Relaxed structures: amorphous As16Ge7Se77

A learned potential made each cell by melting and quenching, and DFT then relaxed it at 0 K.

A cell of the glass, with its volume free (As16Ge7Se77), relaxed in r2SCAN+rVV10:
100
Lattice="14.4951 0 0 0 14.4951 0 0 0 14.4951" pbc="T T T"
As 3.565 4.294 0.051
Se 11.531 4.544 0.067
As 6.831 8.221 0.062
Se 7.766 14.274 0.112
Se 3.443 8.069 0.173
Se 14.054 10.843 0.216
Se 3.155 11.934 0.331
Se 5.413 11.39 1.152
As 9.52 11.423 1.156
Ge 11.594 13.954 1.35
As 5.792 0.373 1.36
Se 9.625 4.144 1.372
Se 1.657 6.583 1.366
Se 5.228 7.116 1.537
Se 2.929 2.573 1.655
Se 2.18 13.35 1.87
Se 9.699 0.733 2.135
Se 13.501 0.651 2.122
Se 9.178 6.316 2.173
Se 12.261 8.454 2.216
Se 11.571 11.82 2.382
Se 0.827 3.117 2.622
Se 8.468 9.881 2.701
Se 5.727 12.963 2.834
Se 6.521 1.971 3.041
Se 14.391 8.379 3.123
Ge 11.122 6.802 3.524
Se 1.009 12.069 3.461
Se 3.359 8.832 3.798
Se 4.448 4.912 4.003
Se 12.461 4.904 4.072
Se 10.808 1.454 4.213
Se 12.729 0.115 4.3
Se 8.242 11.416 4.441
Se 7.283 0.703 4.859
Se 0.859 3.453 4.939
Se 2.978 12.188 4.883
Se 8.67 4.284 4.967
As 0.061 5.77 5.028
Ge 4.367 7.068 5.041
Se 6.606 7.939 5.224
Se 14.226 9.461 5.298
Se 10.282 7.848 5.503
Ge 2.049 9.064 5.79
Se 5.266 14.422 5.815
Se 5.433 3.941 5.871
Ge 8.367 6.477 5.88
Se 10.115 10.945 5.859
Se 10.74 13.147 6.662
Se 2.862 7.099 6.917
Se 2.507 11.14 6.903
Se 3.612 3.054 7.132
Se 13.329 5.757 7.172
Ge 9.091 3.755 7.256
Se 11.276 3.041 7.848
As 4.758 1.078 7.904
As 8.078 9.599 8.041
Se 2.609 14.489 7.993
Se 7.985 1.868 8.189
Se 8.536 5.891 8.181
Se 12.102 12.115 8.235
Se 7.534 11.944 8.28
Se 0.213 8.782 8.758
Se 5.259 5.527 8.926
Se 0.047 6.376 9.058
Se 5.881 9.187 9.152
As 10.069 1.59 9.4
Se 9.875 9.219 9.639
Se 2.195 9.332 9.888
As 10.578 11.463 10.058
Se 2.755 13.501 10.112
As 3.629 4.354 10.203
Se 13.843 0.263 10.352
Se 6.927 11.988 10.549
As 5.634 7.299 10.576
As 11.164 4.894 10.702
Se 13.358 3.881 11.028
As 1.607 0.894 11.053
Se 12.615 10.717 11.123
Se 9.627 3.154 11.243
Se 8.467 13.72 11.213
Se 5.516 3.421 11.407
Se 7.843 6.844 11.429
Se 1.487 10.714 11.646
As 12.679 1.7 11.82
Se 3.081 6.082 11.859
Se 7.178 0.692 12.451
Se 14.105 7.603 12.734
Se 10.89 6.02 12.846
Se 1.689 4.403 12.859
Se 5.257 9.431 13.247
Se 1.288 0.042 13.28
Se 4.513 2.396 13.284
Se 6.919 6.092 13.438
Ge 12.086 11.221 13.374
Se 11.419 13.536 13.492
As 1.075 9.317 13.59
Se 14.307 1.782 13.725
Se 10.229 9.835 13.96
As 0.095 5.838 14.267

A cell of the glass, with its volume free (As16Ge7Se77), relaxed in r2SCAN+rVV10:
100
Lattice="14.3752 0 0 0 14.3752 0 0 0 14.3752" pbc="T T T"
Se 12.981 6.42 0.186
Se 2.329 12.033 0.179
Se 10.952 5.401 0.638
Se 7.834 9.802 0.746
As 3.613 5.738 0.77
Se 10.378 1.785 0.918
Se 4.422 12.839 0.933
Se 14.365 0.377 0.973
Se 0.721 3.935 1.049
Se 4.515 9.209 1.428
Se 4.69 3.633 1.475
Se 8.785 7.896 1.68
Se 1.532 1.874 1.865
Se 6.833 4.414 1.96
As 0.22 9.858 2.124
Se 12.009 9.776 2.321
Se 12.479 0.862 2.381
Se 11.816 12.192 2.438
Se 7.139 13.506 2.622
As 4.2 11.3 2.765
Se 5.61 0.871 3.019
Se 0.691 7.683 3.041
Se 6.364 11.606 3.776
Se 0.886 11.252 3.985
As 2.697 8.484 4.134
Se 4.043 6.444 4.174
Se 11.189 8.596 4.188
Ge 13.204 12.419 4.387
Se 2.516 4.663 4.487
Se 13.456 0.368 4.607
Se 7.245 8.577 4.665
Se 9.705 5.723 4.921
Se 6.264 1.993 4.983
As 7.24 6.304 4.963
Se 9.866 1.994 5.11
Se 3.228 14.261 5.175
As 12.996 9.232 5.747
Se 8.958 12.862 6.105
Se 14.051 6.032 6.246
As 4.249 1.769 6.335
Se 12.368 11.475 6.373
Ge 9.615 3.954 6.458
Se 2.69 8.007 6.535
Se 1.485 13.913 6.718
As 1.86 5.136 6.78
Ge 10.083 0.446 6.909
As 5.672 12.806 7.247
Se 1.043 2.879 7.323
Se 12.459 0.526 7.416
Se 7.021 6.195 7.381
Se 7.475 3.897 7.582
Se 11.842 8.319 7.637
Se 3.808 11.305 7.554
Se 8.541 9.187 7.674
Se 1.056 9.073 7.83
Se 11.368 4.254 8.059
Ge 8.8 11.536 8.106
Se 5.078 0.546 8.271
As 13.85 7.178 8.312
As 2.544 13.003 8.717
Se 8.895 1.265 8.812
Se 4.471 3.765 9.122
Se 4.515 7.57 9.171
Se 0.289 12.214 9.242
Se 6.831 12.157 9.312
Ge 2.163 3.265 9.357
Ge 10.764 2.554 9.594
Se 10.62 12.021 9.561
Se 12.469 0.876 9.741
Se 9.258 8.679 9.949
Se 1.569 5.401 10.22
Se 3.167 9.033 10.367
As 3.997 5.659 10.571
Se 1.611 1.508 10.905
Se 7.379 5.795 10.89
As 9.155 13.219 11.069
Se 7.186 2.523 11.157
Se 7.377 8.192 11.197
Se 0.443 12.768 11.554
Se 10.473 3.352 11.815
Se 0.231 9.14 11.903
Se 4.564 10.227 11.915
Se 12.817 3.805 11.98
Se 4.779 14.165 12.02
Se 13.011 6.106 12.185
Se 8.109 11.478 12.431
Se 3.293 1.611 12.518
Se 13.455 11.088 12.486
Se 11.029 13.919 12.498
As 6.235 4.666 12.685
Se 6.725 0.954 12.755
Se 10.745 8.685 13.003
Se 2.08 4.564 13.62
Se 1.517 8.329 13.706
Se 5.319 6.721 13.809
As 9.324 6.912 13.916
Ge 3.285 9.93 13.893
As 9.782 10.677 13.95
Se 7.916 3.843 14.316
Se 9.584 14.268 14.349

A cell of the glass, with its volume free (As16Ge7Se77), relaxed in r2SCAN+rVV10:
100
Lattice="14.4975 0 0 0 14.4975 0 0 0 14.4975" pbc="T T T"
Se 6.327 3.268 0.084
Se 2.427 4.324 0.226
As 3.486 8.898 0.235
Ge 12.965 12.449 0.219
As 8.683 13.794 0.333
Se 7.32 8.089 0.494
Se 12.225 9.96 0.591
Se 3.243 0.896 1.064
Se 0.783 12.073 1.057
Se 3.96 10.75 1.768
Se 11.166 12.993 1.823
Se 2.41 7.547 1.94
Se 9.754 5.568 2.112
Se 9.504 1.981 2.207
As 13.841 9.378 2.223
As 11.659 0.856 2.277
Se 7.406 13.222 2.31
Ge 7.69 6.693 2.429
Se 13.132 7.025 2.405
Se 5.619 5.458 2.471
Se 0.485 2.555 2.934
Se 5.577 9.485 2.94
Se 0.347 13.434 2.944
As 2.918 2.289 3.019
Se 10.209 9.277 3.047
Ge 4.393 7.373 3.192
Ge 8.023 0.687 3.492
As 11.062 7.055 3.565
Se 6.334 2.345 3.788
Se 13.048 10.487 4.258
Se 0.578 11.663 4.511
Se 3.006 0.491 4.63
Se 7.403 7.319 4.729
Se 12.486 3.749 4.833
Ge 9.13 8.897 5.121
As 14.356 2.286 5.25
Se 13.071 0.172 5.407
Ge 5.154 1.146 5.442
Se 3.731 6.818 5.398
As 2.441 8.85 5.5
Se 8.58 0.137 5.75
Se 6.417 13.657 5.944
Se 8.096 10.799 6.08
Se 10.879 2.621 6.234
Se 9.304 4.319 6.411
Se 0.011 6.296 6.351
Se 10.899 8.121 6.595
Se 3.369 12.139 6.589
Se 4.17 9.899 6.82
Se 1.666 4.764 6.945
Se 10.152 11.604 6.902
As 0.309 13.998 6.948
Se 4.61 2.486 7.327
Se 0.86 8.296 7.262
Se 13.905 11.959 7.886
Se 7.035 8.096 7.97
Se 6.261 5.875 8.218
Se 10.63 9.757 8.277
Se 4.193 13.265 8.416
Se 6.628 2.656 8.491
As 9.635 5.6 8.505
Se 14.013 1.047 8.639
Se 11.874 4.899 8.861
Se 4.15 6.354 9.115
Se 1.038 4.183 9.211
Se 12.201 12.715 9.285
Se 1.534 1.942 9.482
As 8.922 14.472 9.639
Se 6.596 0.65 9.799
As 6.049 9.313 9.848
Se 8.454 12.152 9.942
Se 2.465 13.064 10.103
Se 8.473 4.492 10.425
Se 0.698 7.076 10.364
Se 14.292 9.19 10.871
Se 4.963 7.477 10.982
Se 11.865 1.178 11.164
As 11.976 5.428 11.184
Se 10.874 7.588 11.174
As 13.336 13.687 11.217
Se 7.684 9.348 11.643
Se 1.603 10.355 11.789
Se 9.777 0.439 11.869
Se 4.286 2.153 11.93
Se 10.208 4.002 11.945
Se 3.802 13.236 12.036
As 7.338 11.715 12.095
Se 0.547 5.807 12.33
Se 4.851 11.172 12.264
As 6.66 2.012 12.466
Se 12.218 12.014 12.481
Se 2.839 5.941 13.087
Se 6.583 14.206 13.357
Se 10.478 7.502 13.461
Se 8.298 6.514 13.57
Se 1.28 9.446 13.957
Se 8.681 11.48 14.061
Ge 4.06 2.686 14.227
Se 13.906 0.283 14.397
Se 11.951 1.562 14.493

A cell of the glass, with its volume free (As16Ge7Se77), relaxed in r2SCAN+rVV10:
100
Lattice="14.4766 0 0 0 14.4766 0 0 0 14.4766" pbc="T T T"
As 11.392 9.938 0.06
Se 13.432 0.765 0.41
As 2.785 3.641 0.438
Se 14.054 12.941 0.568
Se 2.973 1.28 1.077
Se 0.15 5.961 1.394
Se 9.129 7.976 1.464
Se 3.352 11.557 1.507
Se 4.522 8.254 1.633
Se 10.701 14.351 1.631
Se 6.184 2.78 1.718
Se 8.308 3.746 1.807
Se 0.934 3.849 2
Se 4.829 5.958 2.039
Se 12.649 9.148 2.015
Se 1.237 10.644 2.013
As 9.132 11.662 1.967
Se 7.114 10.478 2.625
As 13.733 1.359 2.792
Se 11.608 2.598 2.903
Se 8.781 13.79 2.98
As 10.946 7.842 3.144
As 8.289 5.386 3.602
As 0.323 7.125 3.555
Se 1.92 8.949 3.556
Se 5.973 1.584 3.744
Se 6.071 12.298 3.713
Se 13.312 13.731 3.949
Se 2.535 0.763 4.136
Se 5.956 5.766 4.071
Se 12.395 4.384 4.234
As 3.952 2.825 4.27
Se 9.743 9.385 4.558
Se 2.158 6.097 4.691
Se 3.217 11.88 5.317
Se 8.221 4.012 5.565
As 5.43 10.999 5.625
Se 13.691 0.709 5.764
Se 1.535 0.45 6.224
Se 11.37 9.427 6.349
Se 11.871 3.64 6.402
Se 10.51 13.829 6.464
Se 4.238 3.054 6.623
Se 1.018 5.217 6.625
Se 4.96 0.764 6.803
As 9.984 5.118 6.779
Se 8.887 1.018 6.918
Se 13.742 6.726 6.989
Se 14.412 11.646 7.079
Ge 2.228 11.13 7.328
Se 6.401 12.478 7.28
Se 2.562 8.781 7.505
Se 10.009 10.664 7.787
Se 7.361 8.1 8.185
Ge 0.418 8.262 8.396
Se 11.495 13.594 8.591
Se 9.348 3.833 8.727
Se 13.695 10.267 8.847
As 5.258 11.163 9.019
Se 8.178 0.519 9.089
As 5.718 0.701 9.098
Se 3.118 12.272 9.221
As 0.051 1.139 9.28
Se 12.109 1.292 9.271
Ge 9.24 9.001 9.328
Se 0.433 3.529 9.499
Se 5.741 3.009 9.717
Se 6.775 6.647 9.945
Se 10.705 7.218 9.862
Se 12.755 4.366 10.034
Ge 8.925 5.644 10.197
Se 8.406 12.102 10.495
Se 0.512 7.308 10.552
Se 4.1 8.497 10.657
Se 3.746 2.501 10.936
Se 6.126 12.292 10.969
Se 0.246 12.76 11.129
As 2.984 4.708 11.406
As 1.877 9.12 11.436
Se 8.953 10.001 11.448
Se 0.622 0.579 11.561
As 9.984 2.75 12.02
Se 11.323 13.681 12.219
Se 12.545 5.054 12.263
Se 8.652 4.739 12.364
Se 4.898 5.298 12.789
Ge 4.362 7.613 12.833
Se 13.098 9.986 12.844
Se 3.315 13.502 12.834
Ge 13.188 12.375 12.906
Se 1.4 3.696 12.96
Se 8.409 1.384 13.242
Se 11.775 3.289 13.605
Se 2.157 8.057 13.59
Se 4.012 11.425 13.728
Ge 9.713 13.988 13.947
Se 10.393 7.814 13.985
Se 4.641 0.504 14.093
Se 8.181 12.221 14.233
Se 5.966 8.644 14.256

A cell of the glass, with its volume free (As16Ge7Se77), relaxed in r2SCAN+rVV10:
100
Lattice="14.4547 0 0 0 14.4547 0 0 0 14.4547" pbc="T T T"
Se 6.028 8.362 0.074
Se 14.426 8.738 0.264
Se 1.57 13.649 0.495
Se 7.49 0.999 0.606
Se 3.442 3.36 0.724
Se 8.122 4.838 0.704
As 12.238 7.906 0.839
Se 4.565 5.404 0.861
Se 2.964 7.142 1.258
Se 8.052 11.316 1.378
Se 6.041 12.58 1.596
As 13.939 14.207 1.613
Se 0.317 3.691 1.727
As 4.124 11.207 1.833
Se 12.793 12.054 1.982
Se 3.128 13.413 2.265
Se 12.717 4.504 2.523
Se 8.028 7.754 2.519
Se 6.846 2.114 2.635
Se 8.501 3.756 2.762
Se 13.182 6.764 2.791
Se 3.553 2.715 3
Se 1.112 9.761 3.259
Se 8.37 10.052 3.281
Se 0.551 0.086 3.817
Se 9.809 6.985 3.812
As 1.388 3.366 3.89
As 13.807 11.351 4.02
Se 4.488 10.023 4.148
Se 9.868 0.813 4.322
Se 1.798 5.729 4.311
Se 5.438 5.743 4.347
Se 13.067 1.369 4.384
As 7.884 13.927 4.525
Se 11.943 9.932 4.557
As 2.301 10.477 5.207
As 11.206 13.45 5.174
Se 9.156 12.205 5.691
Se 6.414 7.304 5.824
Se 4.664 14.378 5.802
As 3.599 5.383 5.88
Se 3.759 2.976 5.999
Ge 8.722 6.739 5.95
Se 5.863 10.898 5.951
Se 6.791 0.719 6.302
Se 2.356 8.423 6.419
Se 9.312 4.517 6.509
Ge 13.353 1.217 6.788
Se 12.798 9.582 6.755
Se 12.86 7.275 7.111
Se 4.508 12.391 7.086
Se 1.146 0.613 7.166
Se 11.829 14.004 7.485
Se 9.371 8.347 7.597
As 1.986 2.775 7.813
Se 12.821 3.298 7.823
Se 6.444 3.646 8.606
As 2.89 9.35 8.612
Se 1.525 11.447 8.636
As 10.989 6.927 8.65
Se 7.51 12.181 8.721
Se 8.63 4.461 8.754
Se 5.99 7.428 8.882
Se 3.725 1.779 9.168
As 4.81 5.33 9.26
Se 1.315 7.664 9.303
Se 13.923 10.759 9.536
Se 14.278 3.26 9.713
Se 9.685 12.147 9.657
Se 11.582 8.491 10.399
Se 6.005 11.898 10.506
Se 9.789 14.235 10.664
Se 5.325 8.643 10.79
Se 0.642 14.186 10.86
Ge 2.526 1.136 11.124
Se 5.991 14.261 11.113
As 13.318 1.325 11.242
Se 2.623 11.03 11.54
Ge 0.451 9.996 11.576
Se 7.82 2.878 11.739
Se 5.046 5.415 11.718
Se 0.989 7.663 11.657
Se 8.47 6.516 11.958
Se 1.797 3.231 12.081
Se 5.545 3.2 12.229
Se 8.379 10.372 12.219
Ge 10.525 7.645 12.391
Ge 7.093 8.41 12.396
Se 4.161 0.008 12.518
Se 9.014 13.8 12.865
Se 14.344 2.377 13.153
Se 12.746 13.789 13.229
Se 13.692 10.627 13.496
As 3.773 8.059 13.621
Se 11.873 6.152 13.701
Se 10.065 9.583 13.696
Se 2.934 10.371 13.821
Se 10.951 2.389 13.923
Ge 8.626 2.824 13.981
As 10.801 14.43 14.372

A cell of the glass, with its volume free (As16Ge7Se77), relaxed in r2SCAN+rVV10:
100
Lattice="14.4235 0 0 0 14.4235 0 0 0 14.4235" pbc="T T T"
As 14.217 3.621 0.069
Se 2.497 10.412 0.124
Se 1.688 5.125 0.154
As 6.079 1.586 0.259
Ge 8.616 10.316 0.31
Se 0.955 12.219 0.338
Se 1.068 1.646 0.488
Se 4.005 7.467 0.533
Se 4.08 0.233 0.58
Se 11.857 12.053 0.602
Se 4.958 3.67 0.716
As 13.726 10.516 0.694
Se 4.35 11.126 1.345
Se 12.382 6.594 1.678
Se 7.972 8.54 1.72
Se 9.091 12.118 1.812
Se 12.333 13.958 1.939
Se 8.594 5.306 1.958
Se 8.966 1.186 2.591
Se 14.284 7.566 2.585
As 5.113 6.871 2.661
As 0.929 1.514 2.931
Se 6.942 12.054 2.87
Se 4.295 0.136 2.99
Se 13.833 9.862 3.02
Se 3.011 5.835 3.295
Ge 8.818 3.4 3.378
Se 14.382 3.579 3.374
Se 3.242 2.148 3.5
Ge 7.074 9.746 3.557
Se 13.143 13.021 3.919
Se 8.686 6.351 4.087
Se 4.915 8.885 4.067
Se 11.99 1.919 4.318
Se 6.687 3.379 4.508
Se 9.983 0.576 4.631
Se 10.783 3.952 4.643
Se 11.197 11.656 4.688
Se 6.595 5.698 5.046
Se 2.165 12.596 5.379
Se 8.534 9.599 5.458
Se 3.333 5.269 5.565
Se 6.626 14.405 5.559
Se 11.719 7.361 5.658
Se 0.143 12.105 6.444
Se 1.269 1.29 6.501
As 13.846 4.786 6.595
Se 2.503 7.144 6.701
Se 3.685 11.291 6.775
As 12.949 9.058 6.863
Se 7.043 10.75 6.869
Se 11.508 11.074 6.905
As 8.044 12.945 6.935
Se 11.973 0.635 7.47
As 6.435 1.28 7.57
Se 8.578 2.399 7.557
Ge 14.202 14.221 7.589
Se 0.896 3.234 7.779
As 10.765 6.655 7.803
Se 0.603 6.413 7.962
Se 5.596 4.675 8.117
Se 12.089 4.676 8.288
Se 7.828 4.394 8.674
Se 2.835 11.546 8.867
Se 6.784 13.641 8.877
Se 12.039 8.371 8.998
Se 1.277 9.706 8.965
Se 10.927 14.036 9.364
Se 4.529 3.213 9.669
Se 6.79 8.319 9.66
Se 4.596 7.651 9.816
Se 0.389 14.184 9.89
Se 9.301 10.394 9.984
Ge 12.757 13.524 10.805
Se 9.946 6.161 11.045
As 7.681 11.76 11.16
As 1.525 9.299 11.334
Se 12.924 11.195 11.301
As 9.389 3.75 11.359
Se 0.734 7.01 11.358
As 12.528 2.302 11.481
Se 3.815 4.396 11.524
Se 7.997 7.326 11.549
Se 3.889 9.05 11.643
Ge 10.646 10.985 11.846
Se 3.915 0.367 11.912
Se 0.157 3.323 12.075
Se 4.292 12.456 12.132
Se 6.028 1.332 12.238
Se 9.441 12.991 12.31
Se 12.561 0.274 12.83
Se 11.084 3.472 13.022
Ge 5.637 4.704 13.111
Se 6.84 10.381 13.111
Se 7.908 3.871 13.265
Se 5.898 7.019 13.636
Se 12.823 6.753 13.724
Se 10.526 9.408 13.655
As 0.734 7.195 13.805
As 5.547 12.56 14.21
